Relaxed surfaces of As3P11B14 (P-4m2)

Miller indices refer to the conventional cell with roughly a = 3.2 Å, c = 32.1 Å. A slab's termination, or an adsorbate's site, needn't be the most stable one. Unless it was free, the lattice is the bulk crystal's, which may come from another functional.

A (001) slab (6 As, 28 B and 22 P atoms), relaxed in r2SCAN+rVV10 with the first 40 atoms held:
56
Lattice="3.241 0 0 0 6.4819 0 0 0 44.7361" pbc="T T F"
As 1.62 1.62 11.802
As 1.62 4.861 11.802
B 0 1.62 13.034
B 0 4.861 13.034
P 0 0 14.144
P 0 3.241 14.144
B 1.62 0 15.273
B 1.62 3.241 15.273
P 1.62 1.62 16.399
P 1.62 4.861 16.399
B 0 1.62 17.526
B 0 4.861 17.526
P 0 0 18.653
P 0 3.241 18.653
B 1.62 0 19.78
B 1.62 3.241 19.78
P 1.62 1.62 20.907
P 1.62 4.861 20.907
B 0 1.62 22.034
B 0 4.861 22.034
P 0 0 23.161
P 0 3.241 23.161
B 1.62 0 24.288
B 1.62 3.241 24.288
P 1.62 1.62 25.415
P 1.62 4.861 25.415
B 0 1.62 26.542
B 0 4.861 26.542
P 0 0 27.669
P 0 3.241 27.669
B 1.62 0 28.796
B 1.62 3.241 28.796
P 1.62 1.62 29.923
P 1.62 4.861 29.923
B 0 1.62 31.05
B 0 4.861 31.05
P 0 0 32.177
P 0 3.241 32.177
B 1.62 0 33.304
B 1.62 3.241 33.304
As 1.62 1.95 6.819
As 1.62 4.525 6.818
B 0 1.688 8.157
B 0 4.789 8.157
As 0 6.48 9.266
As 0 3.239 9.427
B 1.62 0 10.562
B 1.62 3.241 10.635
P 1.62 4.861 34.368
P 1.62 1.62 34.504
B 0 4.861 35.461
B 0 1.621 35.685
P 0 3.3 36.755
P 0 6.423 36.755
B 1.62 4.036 37.452
B 1.62 5.687 37.452

A (1 1 14) slab (21 As, 98 B and 77 P atoms), relaxed in r2SCAN+rVV10 with the first 84 atoms held:
196
Lattice="4.5834 0 0 0 45.3764 0 0 0 23.9216" pbc="T T F"
B 1.146 9.632 10.246
P 2.292 11.24 10.233
B 1.146 12.846 10.219
P 2.292 14.455 10.207
B 1.146 16.05 10.181
As 2.292 17.731 10.242
P 2.292 1.597 10.313
B 1.146 3.204 10.3
P 2.292 4.811 10.286
B 1.146 6.418 10.273
P 2.292 8.025 10.26
B 1.146 19.4 10.29
As 2.292 21.071 10.34
P 2.292 43.759 10.34
B 1.146 45.366 10.327
B 1.146 22.741 10.39
As 2.292 24.41 10.438
P 2.292 30.902 10.448
B 1.146 32.509 10.434
P 2.292 34.116 10.421
B 1.146 35.723 10.407
P 2.292 37.33 10.394
B 1.146 38.938 10.381
P 2.292 40.545 10.367
B 1.146 42.152 10.354
B 1.146 26.092 10.499
P 2.292 27.687 10.474
B 1.146 29.295 10.462
B 3.438 11.226 11.839
P 0 12.835 11.827
B 3.438 14.43 11.802
B 3.438 1.584 11.92
P 0 3.191 11.907
B 3.438 4.798 11.894
P 0 6.405 11.88
B 3.438 8.012 11.867
P 0 9.619 11.853
As 0 16.111 11.863
B 3.438 17.78 11.911
B 3.438 43.746 11.947
P 0 45.353 11.934
As 0 19.45 11.961
B 3.438 21.121 12.011
P 0 32.496 12.041
B 3.438 34.103 12.028
P 0 35.71 12.015
B 3.438 37.317 12.001
P 0 38.924 11.988
B 3.438 40.531 11.974
P 0 42.139 11.961
As 0 22.79 12.059
B 3.438 24.471 12.12
P 0 26.066 12.094
B 3.438 27.675 12.082
P 0 29.281 12.068
B 3.438 30.889 12.055
P 2.292 11.214 13.448
B 1.146 12.809 13.422
P 2.292 1.57 13.528
B 1.146 3.177 13.514
P 2.292 4.785 13.501
B 1.146 6.392 13.487
P 2.292 7.999 13.474
B 1.146 9.606 13.46
As 2.292 14.491 13.483
B 1.146 16.159 13.531
B 1.146 45.34 13.541
As 2.292 17.83 13.581
B 1.146 19.501 13.631
B 1.146 32.482 13.649
P 2.292 34.09 13.635
B 1.146 35.697 13.622
P 2.292 37.304 13.608
B 1.146 38.911 13.595
P 2.292 40.518 13.581
B 1.146 42.125 13.568
P 2.292 43.732 13.554
As 2.292 21.169 13.68
B 1.146 22.851 13.74
P 2.292 24.446 13.715
B 1.146 26.054 13.703
P 2.292 27.661 13.689
B 1.146 29.268 13.676
P 2.292 30.875 13.662
As 2.431 21.06 6.688
P 2.357 17.684 6.849
As 2.431 24.43 6.782
P 2.332 8.004 6.948
P 2.333 11.225 6.924
P 2.335 14.452 6.897
As 2.412 27.772 6.908
P 2.333 1.572 7.002
P 2.333 4.786 6.975
P 2.333 43.736 7.029
P 2.334 30.95 7.133
P 2.334 34.129 7.108
P 2.333 37.323 7.082
P 2.333 40.527 7.055
B 1.398 16.077 7.343
B 1.475 19.348 7.253
B 1.44 22.73 7.285
B 1.389 6.399 7.428
B 1.39 9.618 7.402
B 1.392 12.842 7.375
B 1.438 26.078 7.396
B 1.389 3.183 7.456
B 1.389 38.929 7.538
B 1.389 42.135 7.51
B 1.389 45.346 7.483
B 1.361 29.365 7.565
B 1.388 32.542 7.597
B 1.388 35.729 7.566
B 3.457 17.694 8.542
P 4.544 9.622 8.641
B 3.439 11.233 8.628
P 4.546 12.845 8.614
B 3.441 14.459 8.599
P 4.55 16.077 8.583
As 4.576 19.403 8.577
B 3.421 21.085 8.606
B 3.436 1.582 8.709
P 4.544 3.19 8.696
B 3.436 4.797 8.682
P 4.544 6.405 8.669
B 3.436 8.013 8.655
As 0.001 22.753 8.669
B 3.421 24.426 8.706
B 3.436 43.746 8.736
P 4.544 45.352 8.723
As 4.582 26.084 8.773
B 3.409 27.747 8.842
B 3.437 30.917 8.845
P 4.542 32.521 8.834
B 3.434 34.12 8.819
P 4.544 35.722 8.806
B 3.435 37.325 8.791
P 4.544 38.93 8.778
B 3.436 40.534 8.764
P 4.544 42.14 8.751
P 4.55 29.318 8.852
B 3.435 1.576 15.13
P 4.544 3.178 15.115
B 3.434 4.781 15.102
P 4.542 6.38 15.088
B 3.437 7.984 15.076
P 4.55 9.583 15.069
B 3.409 11.154 15.08
As 4.582 12.817 15.148
P 4.544 45.348 15.143
B 3.421 14.475 15.216
B 3.436 34.104 15.239
P 4.544 35.711 15.225
B 3.436 37.318 15.212
P 4.544 38.925 15.198
B 3.436 40.532 15.185
P 4.544 42.137 15.171
B 3.436 43.743 15.158
As 0.001 16.148 15.253
B 3.421 17.816 15.315
As 4.576 19.498 15.345
P 4.55 22.824 15.339
B 3.441 24.442 15.322
P 4.546 26.056 15.308
B 3.439 27.668 15.293
P 4.544 29.278 15.28
B 3.436 30.887 15.267
P 4.544 32.496 15.253
B 3.457 21.207 15.38
B 1.388 6.358 16.325
B 1.388 3.172 16.356
B 1.361 9.535 16.357
B 1.389 38.931 16.439
B 1.389 42.142 16.411
B 1.389 45.348 16.384
B 1.438 12.823 16.525
B 1.392 26.058 16.546
B 1.39 29.283 16.52
B 1.389 32.502 16.493
B 1.389 35.718 16.466
B 1.44 16.171 16.637
B 1.398 22.824 16.579
B 1.475 19.553 16.669
P 2.333 1.578 16.839
P 2.334 4.772 16.813
P 2.334 7.951 16.789
P 2.333 34.114 16.947
P 2.333 37.329 16.92
P 2.333 40.541 16.893
P 2.333 43.75 16.866
As 2.412 11.128 17.013
P 2.335 24.448 17.024
P 2.333 27.675 16.998
P 2.332 30.897 16.973
As 2.431 14.471 17.139
P 2.357 21.217 17.073
As 2.431 17.841 17.233

A (100) slab (12 As, 56 B and 44 P atoms), relaxed in r2SCAN+rVV10 with the first 56 atoms held:
112
Lattice="3.241 0 0 0 32.088 0 0 0 25.2234" pbc="T T F"
As 0 0 10.181
B 1.62 1.217 10.181
P 0 4.773 10.181
B 1.62 5.902 10.181
P 0 9.282 10.181
B 1.62 10.409 10.181
P 0 13.79 10.181
B 1.62 14.917 10.181
P 0 18.298 10.181
B 1.62 19.425 10.181
P 0 22.806 10.181
B 1.62 23.933 10.181
P 0 27.315 10.181
B 1.62 28.425 10.181
As 1.62 2.431 11.801
B 0 3.663 11.801
P 1.62 7.028 11.801
B 0 8.155 11.801
P 1.62 11.536 11.801
B 0 12.663 11.801
P 1.62 16.044 11.801
B 0 17.171 11.801
P 1.62 20.552 11.801
B 0 21.679 11.801
P 1.62 25.06 11.801
B 0 26.186 11.801
As 1.62 29.657 11.801
B 0 30.871 11.801
As 0 0 13.422
B 1.62 1.217 13.422
P 0 4.773 13.422
B 1.62 5.902 13.422
P 0 9.282 13.422
B 1.62 10.409 13.422
P 0 13.79 13.422
B 1.62 14.917 13.422
P 0 18.298 13.422
B 1.62 19.425 13.422
P 0 22.806 13.422
B 1.62 23.933 13.422
P 0 27.315 13.422
B 1.62 28.425 13.422
As 1.62 2.431 15.042
B 0 3.663 15.042
P 1.62 7.028 15.042
B 0 8.155 15.042
P 1.62 11.536 15.042
B 0 12.663 15.042
P 1.62 16.044 15.042
B 0 17.171 15.042
P 1.62 20.552 15.042
B 0 21.679 15.042
P 1.62 25.06 15.042
B 0 26.186 15.042
As 1.62 29.657 15.042
B 0 30.871 15.042
As 0 32.012 6.626
P 0 4.728 6.839
P 0 9.226 6.844
P 0 13.734 6.844
P 0 18.242 6.844
P 0 22.748 6.841
P 0 27.218 6.832
B 1.62 0.95 7.177
B 1.62 28.172 7.229
B 1.62 5.657 7.312
B 1.62 10.159 7.313
B 1.62 14.667 7.313
B 1.62 19.175 7.313
B 1.62 23.68 7.313
As 1.62 2.435 8.501
B 0 3.648 8.549
As 1.62 29.712 8.481
B 0 30.912 8.48
P 1.62 7.062 8.576
B 0 8.153 8.574
P 1.62 11.568 8.575
B 0 12.659 8.572
P 1.62 16.076 8.575
B 0 17.168 8.572
P 1.62 20.585 8.575
B 0 21.676 8.572
P 1.62 25.087 8.578
B 0 26.176 8.571
P 0 13.822 16.649
P 0 18.33 16.649
P 0 22.837 16.648
B 1.62 1.239 16.742
P 0 4.781 16.656
B 1.62 5.883 16.652
P 0 9.313 16.65
B 1.62 10.405 16.652
B 1.62 14.914 16.651
B 1.62 19.422 16.652
B 1.62 23.928 16.652
P 0 27.366 16.673
B 1.62 28.452 16.712
As 0 0.027 16.752
B 0 3.393 17.946
B 0 7.898 17.907
B 0 12.413 17.91
B 0 16.921 17.91
B 0 21.428 17.911
B 0 25.935 17.911
B 0 30.592 18.037
P 1.62 6.964 18.374
P 1.62 11.48 18.38
P 1.62 15.988 18.38
P 1.62 20.496 18.381
P 1.62 25.001 18.377
As 1.62 2.393 18.56
As 1.62 29.558 18.57

A (101) slab (12 As, 56 B and 44 P atoms), relaxed in r2SCAN+rVV10 with the first 40 atoms held:
112
Lattice="3.241 0 0 0 32.2513 0 0 0 26.4385" pbc="T T F"
P 0 8.584 11.097
P 1.62 24.445 11.071
B 1.62 9.705 11.211
B 0 25.565 11.184
As 1.62 29.018 11.533
P 0 13.069 11.55
B 1.62 14.19 11.664
B 0 30.226 11.655
As 1.62 1.604 12.021
P 0 17.554 12.003
B 0 2.83 12.145
B 1.62 18.675 12.117
P 1.62 6.178 12.483
P 0 22.039 12.456
B 0 7.3 12.596
B 1.62 23.16 12.57
P 1.62 10.663 12.936
P 0 26.526 12.91
B 0 11.785 13.049
B 1.62 27.63 13.021
P 1.62 15.149 13.389
As 0 31.274 13.389
B 1.62 0.234 13.511
B 0 16.27 13.502
P 1.62 19.634 13.842
P 0 3.771 13.869
B 1.62 4.895 13.982
B 0 20.755 13.955
P 0 8.258 14.322
P 1.62 24.119 14.295
B 1.62 9.379 14.435
B 0 25.24 14.408
P 0 12.743 14.775
As 1.62 28.693 14.757
B 1.62 13.864 14.888
B 0 29.901 14.879
As 1.62 1.279 15.246
P 0 17.228 15.228
B 1.62 18.35 15.341
B 0 2.504 15.369
As 0 31.832 6.588
P 1.62 15.752 6.886
B 1.62 0.555 7.249
P 0 4.387 7.308
P 1.62 20.222 7.305
B 0 16.617 7.433
P 0 8.869 7.797
P 1.62 24.725 7.771
B 1.62 5.26 7.883
B 0 21.104 7.868
As 1.62 29.194 7.995
P 0 13.341 8.313
B 0 25.616 8.324
B 0 30.529 8.29
B 1.62 9.757 8.355
B 1.62 14.423 8.403
As 1.62 1.907 8.713
P 0 17.896 8.823
B 0 3.125 8.882
B 1.62 18.987 8.923
P 1.62 6.523 9.29
P 0 22.383 9.265
B 0 7.613 9.39
B 1.62 23.473 9.36
P 1.62 11.042 9.743
P 0 26.925 9.693
B 1.62 28.027 9.732
B 0 12.137 9.842
As 0 31.551 10.073
P 1.62 15.441 10.155
B 1.62 0.538 10.259
B 0 16.561 10.294
P 0 4.069 10.627
P 1.62 19.958 10.631
B 1.62 5.194 10.771
B 0 21.07 10.758
P 1.62 5.838 15.706
P 0 21.703 15.675
B 0 6.958 15.798
B 1.62 22.82 15.766
P 1.62 10.336 16.167
B 0 11.448 16.24
P 0 26.199 16.172
B 1.62 27.296 16.258
P 1.62 14.849 16.588
B 0 15.946 16.717
As 0 30.986 16.689
B 1.62 32.195 16.824
P 0 3.446 17.092
P 1.62 19.326 17.06
B 1.62 4.545 17.201
B 0 20.418 17.172
P 0 7.95 17.525
P 1.62 23.792 17.497
B 1.62 9.039 17.643
B 0 24.878 17.632
B 1.62 13.444 17.839
B 0 29.484 17.975
P 0 12.518 18.07
B 0 1.937 18.241
B 1.62 17.79 18.172
As 1.62 28.433 18.19
P 0 16.814 18.547
B 0 6.424 18.643
B 1.62 22.271 18.623
As 1.62 0.879 18.756
P 1.62 5.451 19.023
P 0 21.301 19.008
B 0 10.933 19.097
B 1.62 26.712 19.19
P 1.62 9.964 19.454
P 0 25.735 19.477
